Relaxed point defects in LiYGeSe4 (Pnma)

Each is one defect in a periodic cell, named by the atoms that it adds and removes. Nearby atoms may have rearranged, and its site needn't be the most stable one. Unless it was free, the lattice is the bulk crystal's, which may come from another functional.

Se in place of one Li atom (Ge8Li7Se33Y8, charge +1), relaxed in r2SCAN+rVV10:
56
Lattice="0 8.1168 -6.4534 0 8.1168 6.4534 13.6866 0 0" pbc="T T T"
Se 9.206 8.285 -4.851
Se 12.88 10.031 -4.861
Se 6.004 10.091 -4.797
Se 5.678 6.097 -4.707
Se 2.798 8.571 -4.457
Ge 1.303 10.228 -3.724
Y 3.204 6.056 -3.275
Li 6.893 8.078 -3.214
Y 10.503 10.125 -3.127
Ge 12.577 6.17 -2.687
Se 7.956 10.174 -1.805
Se 11.396 4.324 -1.73
Se 4.615 4.254 -1.598
Se 0.954 6.106 -1.598
Se 7.809 6.051 -1.646
Se 4.603 7.877 -1.554
Se 11.451 7.964 -1.589
Se 4.453 12.391 -1.59
Se 11.459 12.26 -1.543
Se 1.141 1.989 -1.409
Se 1.133 10.269 -1.429
Ge 5.627 14.212 -0.557
Ge 5.755 6.079 -0.51
Y 3.68 10.118 -0.087
Y 3.806 2.077 -0.034
Li 13.643 4.051 -0.041
Li 0.002 8.118 -0.012
Li 0.042 12.191 0.044
Y 9.896 14.147 0.035
Y 10.01 6.111 0.075
Ge 7.935 10.148 0.504
Ge 8.064 2.012 0.552
Se 12.557 5.973 1.418
Se 12.557 14.255 1.394
Se 2.236 3.97 1.531
Se 9.086 8.351 1.548
Se 9.239 3.837 1.579
Se 2.235 8.26 1.573
Se 12.727 10.121 1.585
Se 5.878 10.175 1.635
Se 9.071 11.973 1.596
Se 2.292 11.9 1.722
Se 5.736 6.055 1.799
Ge 1.105 10.053 2.666
Y 3.19 6.102 3.115
Li 6.848 4.058 3.226
Li 6.797 8.151 3.209
Li 6.841 12.173 3.221
Y 10.48 10.171 3.272
Ge 12.384 6.007 3.714
Se 10.885 7.656 4.452
Se 8.004 10.131 4.702
Se 7.688 6.14 4.796
Se 0.811 6.218 4.845
Se 4.484 7.94 4.845
Se 0.013 8.134 6.429

Se in place of one Li atom (Ge8Li7Se33Y8, charge +3), loosely relaxed in r2SCAN+rVV10:
56
Lattice="0 8.1168 -6.4534 0 8.1168 6.4534 13.6866 0 0" pbc="T T T"
Se 13.676 8.112 -6.441
Se 2.199 8.263 -4.935
Se 9.136 8.313 -4.774
Se 5.919 10.151 -4.756
Se 5.679 6.115 -4.743
Ge 1.165 10.197 -3.824
Y 3.198 5.973 -3.333
Li 6.843 4.053 -3.219
Li 6.829 8.097 -3.216
Y 10.406 10.151 -3.036
Ge 12.589 6.207 -2.594
Se 7.785 6.078 -1.686
Se 4.515 7.881 -1.671
Se 7.932 10.136 -1.691
Se 4.59 4.214 -1.648
Se 11.423 4.361 -1.622
Se 0.993 6.127 -1.573
Se 4.505 12.379 -1.625
Se 1.128 2.028 -1.461
Se 11.444 7.991 -1.526
Se 1.165 10.163 -1.542
Se 11.391 12.377 -1.509
Se 0.956 14.205 -1.5
Ge 5.711 6.083 -0.608
Ge 5.676 14.201 -0.592
Y 3.826 2.021 -0.107
Li 0.004 4.141 -0.051
Y 3.752 10.104 -0.099
Li 13.681 8.111 0.019
Li 0.017 12.092 0.029
Y 9.93 6.127 0.11
Y 9.84 14.209 0.113
Ge 8.004 2.029 0.598
Ge 7.971 10.144 0.617
Se 12.719 2.026 1.515
Se 2.285 3.853 1.522
Se 2.235 8.248 1.542
Se 12.547 14.203 1.471
Se 9.165 3.855 1.633
Se 12.514 6.059 1.554
Se 12.691 10.117 1.582
Se 2.26 11.878 1.627
Se 5.739 6.094 1.7
Se 9.17 8.349 1.682
Se 5.898 10.151 1.695
Se 9.094 12.013 1.656
Ge 1.092 10.037 2.607
Y 3.263 6.083 3.047
Li 6.824 4.058 3.219
Li 6.843 8.129 3.22
Y 10.487 10.26 3.342
Ge 12.511 6.03 3.836
Se 8.005 10.109 4.749
Se 7.758 6.07 4.756
Se 4.543 7.919 4.784
Se 11.473 7.963 4.944

Se in place of one Li atom (Ge8Li7Se33Y8, charge -1), loosely relaxed in r2SCAN+rVV10:
56
Lattice="0 8.1168 -6.4534 0 8.1168 6.4534 13.6866 0 0" pbc="T T T"
Se 9.194 8.262 -4.905
Se 5.965 10.079 -4.776
Se 5.607 6.093 -4.68
Se 2.687 8.483 -4.562
Ge 1.265 10.172 -3.748
Li 6.875 4.096 -3.227
Y 3.079 6.071 -3.177
Li 6.926 8.068 -3.236
Li 6.85 12.192 -3.193
Y 10.54 9.95 -3.08
Ge 12.395 5.722 -2.725
Se 7.989 10.182 -1.754
Se 4.482 12.429 -1.67
Se 1.375 2.246 -1.586
Se 4.643 4.285 -1.592
Se 0.868 6.108 -1.579
Se 7.863 6.094 -1.606
Se 11.326 7.748 -1.602
Se 4.639 7.914 -1.597
Se 11.524 12.164 -1.602
Se 7.721 14.259 -1.564
Se 1.13 10.292 -1.449
Se 11.311 3.871 -1.196
Ge 5.784 6.109 -0.534
Ge 5.631 14.212 -0.529
Y 3.717 10.171 -0.155
Y 3.783 2.086 -0.052
Li 0.048 4.063 -0.085
Li 13.614 8.17 -0.12
Li 13.681 12.395 0.04
Y 10.056 14.073 0.069
Y 10.072 5.976 0.177
Ge 8.042 2.029 0.594
Ge 7.975 10.084 0.553
Se 12.626 14.589 1.284
Se 12.672 5.999 1.398
Se 12.85 2.001 1.533
Se 2.259 8.381 1.519
Se 2.345 12.067 1.511
Se 2.275 3.933 1.575
Se 9.068 8.29 1.633
Se 5.883 10.192 1.63
Se 12.739 10.289 1.638
Se 9.152 11.92 1.64
Se 9.116 3.815 1.789
Se 5.712 6.08 1.779
Ge 1.199 10.258 2.575
Y 3.146 6.176 3.063
Li 6.814 8.123 3.242
Y 10.509 10.121 3.418
Ge 12.44 5.94 3.678
Se 10.766 7.461 4.307
Se 7.938 10.138 4.737
Se 0.83 6.324 4.777
Se 4.481 7.932 4.854
Se 13.516 8.285 6.308

Se in place of one Li atom (Ge8Li7Se33Y8, charge -3), relaxed in r2SCAN+rVV10:
56
Lattice="0 8.1168 -6.4534 0 8.1168 6.4534 13.6866 0 0" pbc="T T T"
Se 9.217 8.271 -4.916
Se 12.845 10.025 -4.85
Se 5.965 10.07 -4.823
Se 5.718 6.11 -4.715
Se 2.815 8.645 -4.419
Ge 1.255 10.253 -3.714
Y 3.131 6.076 -3.305
Li 6.932 8.104 -3.243
Y 10.549 9.919 -3.046
Ge 12.486 5.746 -2.645
Se 4.573 12.423 -1.804
Se 4.686 7.984 -1.658
Se 7.993 10.177 -1.745
Se 4.644 4.303 -1.629
Se 7.862 6.079 -1.621
Se 11.476 12.184 -1.634
Se 1.036 6.057 -1.54
Se 11.385 7.8 -1.506
Se 1.05 10.284 -1.426
Se 1.232 1.924 -1.3
Se 11.268 3.818 -1.188
Ge 5.759 6.176 -0.57
Ge 5.64 14.196 -0.572
Y 3.621 10.271 -0.156
Li 0.077 3.964 -0.089
Se 13.672 0.022 0
Y 3.685 2.172 -0.044
Li 0 8.117 -0.012
Y 10.006 14.055 0.034
Li 13.631 12.286 0.076
Y 10.071 5.952 0.153
Ge 8.047 2.031 0.564
Ge 7.933 10.057 0.567
Se 2.423 12.401 1.198
Se 12.465 14.343 1.287
Se 12.642 5.949 1.415
Se 2.305 8.397 1.47
Se 12.641 10.186 1.525
Se 2.223 4.042 1.63
Se 9.009 8.249 1.647
Se 5.829 10.156 1.618
Se 9.047 11.932 1.628
Se 5.698 6.058 1.742
Se 9.115 3.802 1.8
Ge 1.204 10.45 2.621
Y 3.135 6.307 3.043
Li 6.842 4.057 3.221
Li 6.758 8.127 3.233
Li 6.844 12.176 3.224
Y 10.561 10.152 3.303
Ge 12.441 5.973 3.704
Se 10.858 7.566 4.392
Se 7.968 10.123 4.708
Se 0.841 6.224 4.84
Se 7.722 6.161 4.816
Se 4.473 7.958 4.906

Se in place of one Li atom (Ge8Li7Se33Y8, charge -2, atomic moments summing to 0.7 μB), loosely relaxed in r2SCAN+rVV10:
56
Lattice="0 8.1168 -6.4534 0 8.1168 6.4534 13.6866 0 0" pbc="T T T"
Se 9.201 8.27 -4.903
Se 5.959 10.075 -4.787
Se 5.633 6.1 -4.683
Se 2.738 8.533 -4.49
Ge 1.263 10.205 -3.738
Li 6.843 4.09 -3.218
Y 3.087 6.046 -3.212
Li 6.925 8.087 -3.229
Li 6.841 12.173 -3.192
Y 10.57 9.946 -3.08
Ge 12.416 5.707 -2.728
Se 8.015 10.186 -1.747
Se 4.518 12.399 -1.699
Se 4.64 4.297 -1.576
Se 0.887 6.122 -1.582
Se 7.867 6.092 -1.615
Se 11.327 7.737 -1.604
Se 4.672 7.937 -1.634
Se 11.51 12.187 -1.611
Se 1.356 2.24 -1.487
Se 1.089 10.304 -1.442
Se 11.305 3.853 -1.18
Ge 5.783 6.138 -0.537
Ge 5.63 14.191 -0.537
Li 0.062 4.07 -0.07
Li 13.611 8.163 -0.104
Y 3.662 10.164 -0.139
Y 3.73 2.107 -0.049
Li 13.668 12.37 0.073
Y 10.05 14.074 0.064
Y 10.065 5.963 0.166
Ge 8.033 2.029 0.588
Ge 7.961 10.08 0.562
Se 12.612 14.56 1.264
Se 12.645 6.003 1.403
Se 2.274 8.251 1.408
Se 12.856 1.988 1.546
Se 2.354 12.099 1.485
Se 2.263 3.978 1.606
Se 9.053 8.283 1.638
Se 5.863 10.176 1.629
Se 12.644 10.268 1.562
Se 9.083 11.951 1.646
Se 9.115 3.806 1.798
Se 5.759 6.076 1.778
Ge 1.166 10.197 2.569
Y 3.185 6.218 3.04
Li 6.806 8.131 3.25
Y 10.527 10.153 3.363
Ge 12.441 5.968 3.687
Se 10.805 7.522 4.351
Se 7.951 10.144 4.73
Se 0.849 6.304 4.786
Se 7.728 6.15 4.88
Se 4.481 7.938 4.88
Se 13.615 8.246 6.314

Se in place of one Y atom (Ge8Li8Se33Y7, charge -1), loosely relaxed in r2SCAN+rVV10:
56
Lattice="0 8.1168 -6.4534 0 8.1168 6.4534 13.6866 0 0" pbc="T T T"
Se 12.41 6.293 -4.896
Se 9.15 8.291 -4.804
Se 5.909 10.044 -4.808
Se 5.67 6.047 -4.737
Se 2.307 8.316 -4.741
Ge 1.198 10.208 -3.812
Li 6.978 12.053 -3.273
Y 3.224 6.054 -3.165
Li 6.844 8.014 -3.1
Y 10.539 10.131 -3.093
Ge 12.585 6.158 -2.59
Se 4.588 12.324 -1.904
Se 4.624 4.039 -1.689
Se 8.045 10.061 -1.74
Se 7.72 14.145 -1.654
Se 11.466 4.281 -1.589
Se 7.885 5.838 -1.647
Se 1.162 2.048 -1.468
Se 0.965 6.304 -1.474
Se 4.693 7.725 -1.495
Se 11.452 7.978 -1.497
Se 1.181 10.518 -1.453
Se 11.444 12.366 -1.545
Se 3.471 10.519 -0.772
Ge 5.766 5.872 -0.604
Ge 5.624 14.128 -0.581
Y 3.686 1.946 -0.097
Li 0.034 0.071 0.004
Li 0.085 4.122 -0.027
Y 10.016 6.095 0.119
Y 9.917 14.173 0.099
Li 0.094 8.169 0.194
Li 13.507 12.397 0.347
Ge 7.98 1.964 0.558
Ge 7.908 10.101 0.58
Se 5.786 10.116 1.439
Se 2.34 3.879 1.538
Se 12.56 6.094 1.542
Se 2.403 8.549 1.509
Se 12.774 2.114 1.636
Se 9.171 3.801 1.593
Se 12.738 10.137 1.635
Se 9.135 11.926 1.607
Se 5.694 5.897 1.739
Se 9.096 8.28 1.665
Se 1.95 12.299 1.763
Ge 1.199 10.269 2.651
Y 3.058 6.256 2.941
Li 6.715 8.067 3.045
Li 6.754 12.003 3.083
Y 10.527 10.142 3.338
Ge 12.576 6.099 3.849
Se 7.989 10.019 4.706
Se 4.497 7.847 4.8
Se 0.991 6.181 4.874
Se 11.377 7.898 4.898

Se in place of one Y atom (Ge8Li8Se33Y7, charge -3), loosely relaxed in r2SCAN+rVV10:
56
Lattice="0 8.1168 -6.4534 0 8.1168 6.4534 13.6866 0 0" pbc="T T T"
Se 5.74 6.054 -4.802
Se 9.157 8.331 -4.82
Se 2.295 8.363 -4.842
Se 5.887 10.084 -4.804
Ge 1.175 10.234 -3.728
Y 3.217 6.033 -3.4
Li 6.759 8.045 -3.247
Y 10.574 10.196 -3.138
Li 6.665 12.038 -3.053
Ge 12.575 6.122 -2.673
Se 4.61 4.169 -1.71
Se 7.839 5.997 -1.747
Se 4.602 7.845 -1.746
Se 8.087 10.113 -1.725
Se 11.424 4.324 -1.552
Se 0.969 6.216 -1.616
Se 11.361 7.927 -1.616
Se 4.451 12.447 -1.644
Se 11.439 12.397 -1.565
Se 1.019 14.197 -1.602
Se 1.396 10.244 -1.48
Se 1.078 2.127 -1.446
Ge 5.713 6.074 -0.694
Ge 5.669 14.16 -0.668
Li 13.599 8.482 -0.376
Y 3.637 2.066 -0.107
Li 0.243 12.208 -0.066
Li 0.112 0.043 -0.017
Li 0.105 4.169 0.039
Y 9.904 6.115 0.103
Y 9.978 14.23 0.075
Ge 7.964 2.014 0.566
Ge 8.014 10.173 0.599
Se 3.584 8.529 1.363
Se 12.404 6.061 1.523
Se 12.528 14.314 1.477
Se 12.774 2.098 1.601
Se 9.175 3.822 1.584
Se 2.303 3.945 1.582
Se 5.904 5.897 1.635
Se 9.248 8.36 1.635
Se 5.956 10.137 1.587
Se 12.553 10.542 1.597
Se 2.341 11.89 1.597
Se 9.173 12.033 1.644
Se 1.319 8.124 1.759
Ge 0.957 10.345 2.673
Y 3.317 6.318 2.983
Li 6.823 8.106 3.087
Li 6.798 12.13 3.106
Y 10.521 10.204 3.396
Ge 12.604 6.101 3.828
Se 7.971 10.129 4.711
Se 7.819 6.082 4.762
Se 4.673 8.025 4.834
Se 11.449 7.95 4.872

Se in place of one Y atom (Ge8Li8Se33Y7, charge -2, atomic moments summing to 0.6 μB), loosely relaxed in r2SCAN+rVV10:
56
Lattice="0 8.1168 -6.4534 0 8.1168 6.4534 13.6866 0 0" pbc="T T T"
Se 5.646 6.159 -4.777
Se 9.147 8.326 -4.814
Se 2.302 8.355 -4.829
Se 5.883 10.103 -4.807
Ge 1.163 10.218 -3.731
Y 3.146 6.01 -3.367
Li 6.814 8.107 -3.222
Y 10.579 10.199 -3.146
Li 6.658 12.031 -3
Ge 12.549 6.124 -2.672
Se 7.827 6.032 -1.762
Se 4.616 4.149 -1.722
Se 8.08 10.127 -1.729
Se 11.416 4.318 -1.558
Se 0.939 6.205 -1.59
Se 4.552 7.819 -1.566
Se 11.337 7.926 -1.624
Se 11.443 12.395 -1.568
Se 4.414 12.488 -1.593
Se 1.077 2.124 -1.459
Se 1.394 10.227 -1.484
Ge 5.62 14.237 -0.664
Ge 5.75 5.982 -0.649
Li 13.585 8.453 -0.369
Y 3.632 2.053 -0.095
Li 0.244 12.2 -0.082
Li 0.099 0.022 -0.016
Li 0.055 4.166 0.049
Y 9.912 6.108 0.108
Y 9.985 14.229 0.075
Ge 7.969 2.019 0.574
Ge 8.026 10.171 0.591
Se 3.613 8.515 1.081
Se 12.42 6.092 1.519
Se 12.541 14.279 1.479
Se 12.775 2.086 1.587
Se 9.175 3.826 1.594
Se 2.289 3.935 1.567
Se 9.248 8.364 1.632
Se 5.968 10.165 1.581
Se 12.603 10.474 1.59
Se 2.395 11.863 1.582
Se 9.161 12.03 1.647
Se 5.952 5.878 1.672
Se 1.417 8.09 1.764
Ge 0.995 10.361 2.673
Y 3.341 6.252 2.947
Li 6.875 8.138 3.107
Li 6.806 12.18 3.088
Y 10.53 10.195 3.399
Ge 12.606 6.101 3.826
Se 4.637 8.078 4.729
Se 7.981 10.159 4.719
Se 1.035 6.069 4.824
Se 7.78 6.105 4.803
Se 11.452 7.948 4.878

Se in place of one Ge atom (Ge7Li8Se33Y8, charge +2), relaxed in r2SCAN+rVV10:
56
Lattice="0 8.1168 -6.4534 0 8.1168 6.4534 13.6866 0 0" pbc="T T T"
Se 12.533 6.22 -4.936
Se 2.439 8.339 -4.911
Se 5.608 6.124 -4.755
Se 9.206 8.338 -4.795
Se 5.967 10.153 -4.799
Se 12.726 10.154 -4.814
Se 1.139 10.152 -3.787
Y 3.089 6.016 -3.332
Li 6.852 8.098 -3.252
Li 6.883 4.087 -3.215
Y 10.415 10.141 -2.951
Ge 12.517 6.118 -2.634
Se 7.775 6.103 -1.654
Se 4.523 7.924 -1.708
Se 7.878 10.145 -1.698
Se 4.528 12.375 -1.709
Se 4.545 4.296 -1.648
Se 11.401 4.268 -1.598
Se 0.928 6.17 -1.574
Se 0.924 14.113 -1.577
Se 1.252 2.029 -1.531
Se 11.418 7.935 -1.518
Se 1.084 10.148 -1.499
Se 11.406 12.351 -1.514
Ge 5.684 6.141 -0.607
Ge 5.688 14.156 -0.607
Y 3.862 2.033 -0.193
Li 0.05 4.066 -0.153
Y 3.818 10.149 -0.121
Y 9.974 6.09 0.116
Y 9.978 14.208 0.123
Li 13.557 7.985 0.177
Li 13.552 12.309 0.178
Ge 8.045 2.025 0.576
Ge 7.966 10.144 0.611
Se 2.437 3.852 1.534
Se 12.524 5.964 1.52
Se 2.27 8.333 1.482
Se 2.272 11.961 1.486
Se 9.232 3.82 1.64
Se 12.751 10.147 1.565
Se 5.604 6.041 1.698
Se 9.111 8.309 1.652
Se 5.89 10.137 1.716
Se 9.109 11.978 1.65
Ge 1.17 10.145 2.606
Y 3.089 6.162 3.125
Li 6.871 4.079 3.208
Li 6.89 8.09 3.249
Y 10.52 10.145 3.333
Ge 12.511 6.049 3.822
Se 7.998 10.147 4.727
Se 7.78 6.076 4.802
Se 4.546 7.888 4.806
Se 11.401 7.904 4.857
Li 0.056 8.114 6.292

Se in place of one Ge atom (Ge7Li8Se33Y8, charge +1, atomic moments summing to 0.7 μB), loosely relaxed in r2SCAN+rVV10:
56
Lattice="0 8.1168 -6.4534 0 8.1168 6.4534 13.6866 0 0" pbc="T T T"
Se 2.372 8.228 -5.02
Se 9.173 8.33 -4.795
Se 5.93 10.153 -4.794
Se 12.725 10.151 -4.805
Se 5.686 6.073 -4.744
Se 1.151 10.148 -3.752
Y 3.148 6.057 -3.363
Li 6.84 8.102 -3.252
Li 6.877 4.071 -3.216
Y 10.445 10.143 -2.992
Ge 12.538 6.112 -2.634
Se 4.565 4.28 -1.655
Se 7.783 6.104 -1.663
Se 4.536 7.927 -1.684
Se 7.917 10.146 -1.701
Se 4.54 12.367 -1.682
Se 11.408 4.269 -1.585
Se 0.955 6.15 -1.597
Se 0.954 14.134 -1.602
Se 1.201 2.029 -1.524
Se 11.413 7.928 -1.533
Se 11.404 12.36 -1.528
Se 1.047 10.145 -1.434
Ge 5.697 6.117 -0.597
Ge 5.697 14.177 -0.596
Y 3.786 2.031 -0.159
Li 0.051 4.072 -0.121
Y 3.758 10.146 -0.105
Y 9.964 6.091 0.116
Y 9.969 14.209 0.121
Li 13.579 8 0.161
Li 13.578 12.292 0.159
Ge 8.014 2.027 0.589
Ge 7.971 10.148 0.608
Se 2.376 3.958 1.427
Se 12.505 5.991 1.518
Se 2.26 8.321 1.528
Se 2.265 11.971 1.53
Se 12.513 14.306 1.516
Se 9.196 3.831 1.642
Se 12.731 10.148 1.575
Se 5.692 6.102 1.709
Se 9.124 8.318 1.653
Se 5.888 10.145 1.687
Se 9.124 11.976 1.653
Ge 1.144 10.146 2.622
Y 3.154 6.119 3.089
Li 6.854 4.076 3.207
Li 6.879 8.108 3.244
Y 10.525 10.147 3.352
Ge 12.534 6.056 3.821
Se 7.997 10.145 4.737
Se 7.785 6.076 4.794
Se 4.561 7.899 4.801
Se 11.41 7.904 4.868
Li 0.057 8.104 6.323

Li in place of one Se atom (Ge8Li9Se31Y8, charge +1), relaxed in r2SCAN+rVV10:
56
Lattice="0 8.1168 -6.4534 0 8.1168 6.4534 13.6866 0 0" pbc="T T T"
Li 0.038 8.161 -6.407
Se 12.433 6.301 -4.918
Se 2.258 8.325 -4.877
Se 9.042 8.288 -4.873
Se 5.706 6.042 -4.779
Se 12.79 10.143 -4.728
Ge 1.232 10.147 -3.493
Y 3.166 6.112 -3.43
Li 6.786 8.115 -3.3
Y 10.435 10.148 -3.293
Li 6.9 4.068 -3.184
Ge 12.576 6.226 -2.616
Se 4.552 4.248 -1.7
Se 7.773 6.115 -1.706
Se 4.539 7.923 -1.696
Se 7.971 10.143 -1.727
Se 4.528 12.367 -1.693
Se 1.107 2.027 -1.598
Se 11.417 4.369 -1.632
Se 0.986 6.233 -1.595
Se 0.986 14.064 -1.602
Se 11.468 8.07 -1.511
Se 11.464 12.226 -1.511
Li 13.11 10.147 -1.294
Ge 5.683 6.065 -0.63
Ge 5.678 14.222 -0.631
Y 3.611 2.027 -0.098
Li 0.037 4.012 0.046
Y 3.986 10.14 -0.05
Y 9.943 6.122 0.068
Y 9.943 14.179 0.07
Li 13.66 7.74 0.428
Li 13.67 12.556 0.427
Ge 7.936 2.037 0.529
Ge 8.092 10.143 0.572
Se 2.326 8.329 1.437
Se 12.829 10.153 1.444
Se 2.341 11.959 1.445
Se 12.431 5.873 1.533
Se 5.858 2.032 1.602
Se 2.254 3.854 1.567
Se 9.043 3.895 1.584
Se 5.712 6.133 1.675
Se 9.22 8.333 1.666
Se 6.021 10.146 1.723
Se 9.222 11.957 1.656
Ge 1.233 10.145 2.555
Y 3.171 6.061 3.018
Li 6.785 4.058 3.158
Li 6.903 8.108 3.275
Y 10.65 10.151 3.359
Ge 12.575 5.951 3.834
Se 4.55 7.927 4.749
Se 8.077 10.15 4.683
Se 7.77 6.055 4.751
Se 11.416 7.807 4.817

Li in place of one Se atom (Ge8Li9Se31Y8, charge +3), loosely relaxed in r2SCAN+rVV10:
56
Lattice="0 8.1168 -6.4534 0 8.1168 6.4534 13.6866 0 0" pbc="T T T"
Se 4.095 7.088 -5.289
Se 9.068 8.326 -4.705
Se 5.945 10.299 -4.717
Ge 1.002 11.264 -3.327
Y 10.466 10.158 -3.064
Li 7.15 3.912 -2.991
Li 6.789 8.308 -3.042
Y 3.185 5.77 -2.949
Ge 12.603 6.097 -2.688
Se 7.818 6.144 -1.887
Se 11.456 7.925 -1.654
Se 7.946 10.261 -1.692
Se 4.799 4.04 -1.563
Se 11.445 4.293 -1.634
Se 1.481 9.807 -1.64
Se 4.273 12.542 -1.592
Se 0.932 6.104 -1.479
Se 4.549 7.75 -1.503
Se 11.228 12.409 -1.524
Se 1.252 1.827 -1.357
Se 7.621 14.19 -1.292
Ge 5.381 14.489 -0.758
Ge 5.879 5.971 -0.599
Y 3.878 1.697 -0.1
Li 13.675 4.041 -0.082
Y 9.921 6.136 -0.008
Li 13.545 8.158 0.021
Y 3.849 10.123 -0.044
Li 2.355 13.626 -0.042
Li 13.416 11.948 0.116
Y 10.03 14.305 0.232
Li 13.258 0.409 0.298
Ge 8.014 2.059 0.646
Ge 8.078 10.294 0.608
Se 2.532 3.737 1.417
Se 12.398 6.146 1.414
Se 2.206 8.26 1.426
Se 12.756 14.291 1.436
Se 9.242 3.874 1.584
Se 9.209 8.411 1.571
Se 6.016 6.076 1.699
Se 12.769 10.076 1.695
Se 6.008 10.45 1.687
Se 9.273 12.047 1.717
Se 2.387 11.798 1.803
Se 12.844 2.455 1.875
Y 3.383 6.088 2.691
Ge 1.149 9.942 2.762
Li 7.034 8.171 3.124
Li 7.06 4.162 3.267
Y 10.549 10.148 3.402
Ge 12.306 6.015 3.688
Se 4.644 8.115 4.245
Se 0.896 5.427 4.274
Se 8.076 10.022 4.798
Se 11.519 7.897 4.904

Li in place of one Se atom (Ge8Li9Se31Y8, charge -1), relaxed in r2SCAN+rVV10:
56
Lattice="0 8.1168 -6.4534 0 8.1168 6.4534 13.6866 0 0" pbc="T T T"
Se 9.287 8.431 -5.018
Se 2.631 8.578 -4.692
Se 5.788 6.804 -4.416
Ge 1.204 10.333 -3.852
Li 5.072 9.224 -3.446
Y 3.276 6.106 -3.301
Y 10.568 10.198 -3.269
Li 6.96 3.987 -3.155
Li 7.836 7.732 -3.108
Li 7.065 12.283 -3.037
Ge 12.488 6.163 -2.717
Se 4.577 11.637 -2.526
Se 7.997 10.031 -1.855
Se 11.331 4.328 -1.667
Se 0.917 6.191 -1.699
Se 0.957 2.059 -1.583
Se 4.674 4.234 -1.632
Se 11.338 7.952 -1.612
Se 11.448 12.391 -1.649
Se 7.862 5.88 -1.515
Se 1.074 10.273 -1.537
Se 7.556 14.18 -1.42
Se 4.364 7.839 -1.33
Ge 5.762 6.087 -0.501
Y 3.444 2.044 -0.408
Y 3.676 10.411 -0.257
Ge 5.394 13.966 -0.219
Li 13.596 4.131 -0.089
Li 0.055 8.163 -0.085
Li 13.685 12.263 -0.008
Y 9.917 14.249 -0.038
Y 10.051 6.067 0.23
Ge 7.961 10.145 0.484
Ge 7.599 2.028 0.619
Se 2.158 4.025 1.32
Se 12.621 6.133 1.441
Se 12.469 14.223 1.425
Se 12.823 1.962 1.503
Se 2.369 8.354 1.514
Se 12.739 10.177 1.481
Se 5.881 10.368 1.531
Se 9.205 11.941 1.469
Se 9.037 8.322 1.614
Se 2.283 12.04 1.617
Se 9.045 3.885 1.656
Se 5.839 6.115 1.785
Ge 1.136 10.081 2.541
Y 3.322 5.955 3.114
Y 10.509 10.158 3.274
Li 6.817 8.182 3.491
Ge 12.622 6.073 3.752
Se 11.431 7.9 4.748
Se 8.118 10.138 4.712
Se 1.03 6.157 4.815
Se 4.457 7.894 4.852
Li 13.59 8.072 6.382

Li in place of one Se atom (Ge8Li9Se31Y8, charge -3), loosely relaxed in r2SCAN+rVV10:
56
Lattice="0 8.1168 -6.4534 0 8.1168 6.4534 13.6866 0 0" pbc="T T T"
Se 9.181 8.348 -4.825
Se 6.012 10.116 -4.833
Se 5.924 5.979 -4.645
Ge 1.284 9.657 -3.777
Y 3.357 5.953 -3.337
Li 6.716 8.166 -3.204
Li 6.953 12.18 -3.197
Li 6.795 4.004 -3.092
Y 10.585 10.125 -3.084
Ge 12.618 6.055 -2.657
Se 4.116 8.527 -2.546
Se 0.916 13.793 -1.861
Se 11.381 4.256 -1.667
Se 8.023 10.153 -1.75
Se 4.764 12.262 -1.708
Se 4.527 4.199 -1.582
Se 1.028 5.854 -1.639
Se 7.663 6.19 -1.639
Se 11.487 7.872 -1.587
Se 11.281 12.412 -1.565
Se 0.909 10.058 -1.406
Se 1.179 1.446 -0.917
Ge 5.465 6.507 -0.466
Ge 5.734 14.061 -0.495
Y 3.459 10.133 -0.329
Li 1.856 15.354 -0.279
Y 9.863 6.087 -0.053
Y 3.692 2.162 0.007
Li 0.047 12.109 0.046
Li 0.271 3.921 0.15
Y 9.968 14.201 0.172
Li 12.77 0.5 0.305
Li 0.208 8.149 0.261
Ge 8.061 2.071 0.517
Ge 7.924 10.149 0.553
Se 2.428 12.469 1.116
Se 12.414 6.162 1.418
Se 5.813 10.036 1.517
Se 12.616 14.326 1.457
Se 9.234 3.862 1.599
Se 9.164 8.342 1.556
Se 9.093 11.962 1.643
Se 2.486 8.349 1.665
Se 12.737 2.398 1.836
Se 2.396 3.735 1.804
Se 12.954 10.21 1.788
Se 5.878 6.009 1.907
Ge 1.482 10.417 2.942
Y 3.343 6.047 3.031
Li 6.898 8.077 3.118
Y 10.656 10.144 3.2
Ge 12.479 6.03 3.717
Se 8.091 10.141 4.655
Se 11.309 7.859 4.794
Se 7.811 6.195 4.874
Se 4.288 7.716 5.221

Li in place of one Se atom (Ge8Li9Se31Y8, charge +2, atomic moments summing to 0.6 μB), relaxed in r2SCAN+rVV10:
56
Lattice="0 8.1168 -6.4534 0 8.1168 6.4534 13.6866 0 0" pbc="T T T"
Se 12.403 6.607 -4.907
Se 2.259 8.316 -4.932
Se 9.04 8.304 -4.841
Se 5.843 10.151 -4.819
Se 12.865 10.101 -4.493
Y 3.196 6.098 -3.453
Ge 1.484 10.124 -3.412
Li 6.754 8.094 -3.322
Li 6.904 4.06 -3.183
Y 10.296 10.145 -3.138
Ge 12.55 6.326 -2.602
Se 4.553 4.243 -1.717
Se 11.449 4.414 -1.666
Se 7.768 6.116 -1.723
Se 4.522 7.924 -1.703
Se 7.872 10.142 -1.671
Se 4.509 12.361 -1.701
Se 1.137 2.037 -1.61
Se 0.99 6.405 -1.637
Se 0.982 13.905 -1.645
Se 11.435 8.094 -1.404
Se 11.425 12.209 -1.415
Li 13.122 10.152 -1.287
Ge 5.675 6.067 -0.652
Ge 5.666 14.215 -0.653
Li 0.286 4.174 -0.285
Y 3.664 2.024 -0.128
Y 3.975 10.137 -0.05
Y 9.893 6.098 0.08
Y 9.891 14.208 0.078
Li 13.571 7.659 0.499
Li 13.591 12.658 0.496
Ge 7.921 2.037 0.559
Ge 8.076 10.145 0.625
Se 2.288 8.319 1.427
Se 2.307 11.971 1.429
Se 2.239 3.837 1.526
Se 12.402 5.592 1.539
Se 12.801 10.164 1.474
Se 9.05 3.876 1.612
Se 5.722 6.134 1.653
Se 9.212 8.318 1.692
Se 9.215 11.975 1.68
Se 5.719 14.153 1.651
Se 5.998 10.145 1.75
Ge 1.223 10.149 2.534
Y 3.192 6.064 2.991
Li 6.757 4.078 3.138
Li 6.905 8.113 3.275
Y 10.627 10.153 3.383
Ge 12.543 5.861 3.841
Se 7.761 6.053 4.733
Se 4.545 7.924 4.728
Se 8.07 10.148 4.716
Se 11.448 7.771 4.79
Li 0.293 8.014 6.162
